Relaxed point defects in NbTaC2 (P63/mmc)

Each is one defect in a periodic cell, named by the atoms that it adds and removes. Nearby atoms may have rearranged, and its site needn't be the most stable one. Unless it was free, the lattice is the bulk crystal's, which may come from another functional.

O in place of one C atom (C35Nb18OTa18), relaxed in r2SCAN:
72
Lattice="-9.3944 0 0 4.6972 -8.1358 0 0 0 10.4961" pbc="T T T"
Nb -6.248 -5.428 0.015
Nb -0.008 -5.428 0.017
Nb -7.825 -2.697 0.016
Nb 1.569 -8.122 0.052
Nb -4.704 -2.716 0.052
Nb -1.552 -2.716 0.052
O -3.127 -7.229 1.272
C -0.028 -7.236 1.281
C 3.166 -7.235 1.281
C -4.673 -4.543 1.281
C -1.583 -4.543 1.281
C 1.569 -4.518 1.284
C -6.27 -1.776 1.281
C -3.128 -1.806 1.308
C 0.015 -1.776 1.281
Ta 1.569 -6.323 2.628
Ta -6.262 -3.616 2.628
Ta -3.128 -3.634 2.619
Ta 0.006 -3.615 2.628
Ta -4.711 -0.892 2.62
Ta -1.545 -0.892 2.619
Ta -4.708 -6.317 2.679
Ta -1.548 -6.318 2.679
Ta -7.825 -0.919 2.679
C -3.128 -7.23 3.927
C 0 -7.215 3.969
C 3.139 -7.215 3.969
C -4.705 -4.529 3.969
C -1.551 -4.529 3.969
C 1.569 -4.518 3.97
C -6.274 -1.81 3.969
C -3.128 -1.806 3.96
C 0.018 -1.81 3.969
Nb -4.685 -8.129 5.247
Nb -1.571 -8.129 5.248
Nb 1.569 -8.132 5.242
Nb -3.128 -5.432 5.248
Nb -4.696 -2.711 5.241
Nb -1.56 -2.711 5.242
Nb 0.012 -5.417 5.259
Nb 3.126 -5.417 5.259
Nb 1.569 -2.72 5.259
C -4.696 -6.324 6.534
C -1.56 -6.325 6.534
C 1.569 -6.327 6.539
C -6.259 -3.613 6.539
C -3.128 -3.613 6.531
C 0.003 -3.613 6.539
C -7.825 -0.905 6.534
C -4.693 -0.902 6.531
C -1.563 -0.902 6.531
Ta -3.128 -7.23 7.887
Ta 0.008 -7.223 7.868
Ta 3.13 -7.223 7.868
Ta -4.703 -4.517 7.868
Ta -1.554 -4.517 7.868
Ta 1.569 -4.518 7.885
Ta -6.263 -1.814 7.868
Ta -3.128 -1.806 7.914
Ta 0.007 -1.814 7.868
C -4.699 -6.323 9.21
C -1.557 -6.323 9.21
C 1.569 -6.326 9.228
C -6.259 -3.614 9.228
C -3.128 -3.6 9.212
C 0.003 -3.614 9.228
C -7.825 -0.908 9.21
C -4.682 -0.909 9.212
C -1.574 -0.909 9.212
Nb -3.128 -5.32 10.367
Nb -6.171 -0.049 10.366
Nb -0.086 -0.049 10.367
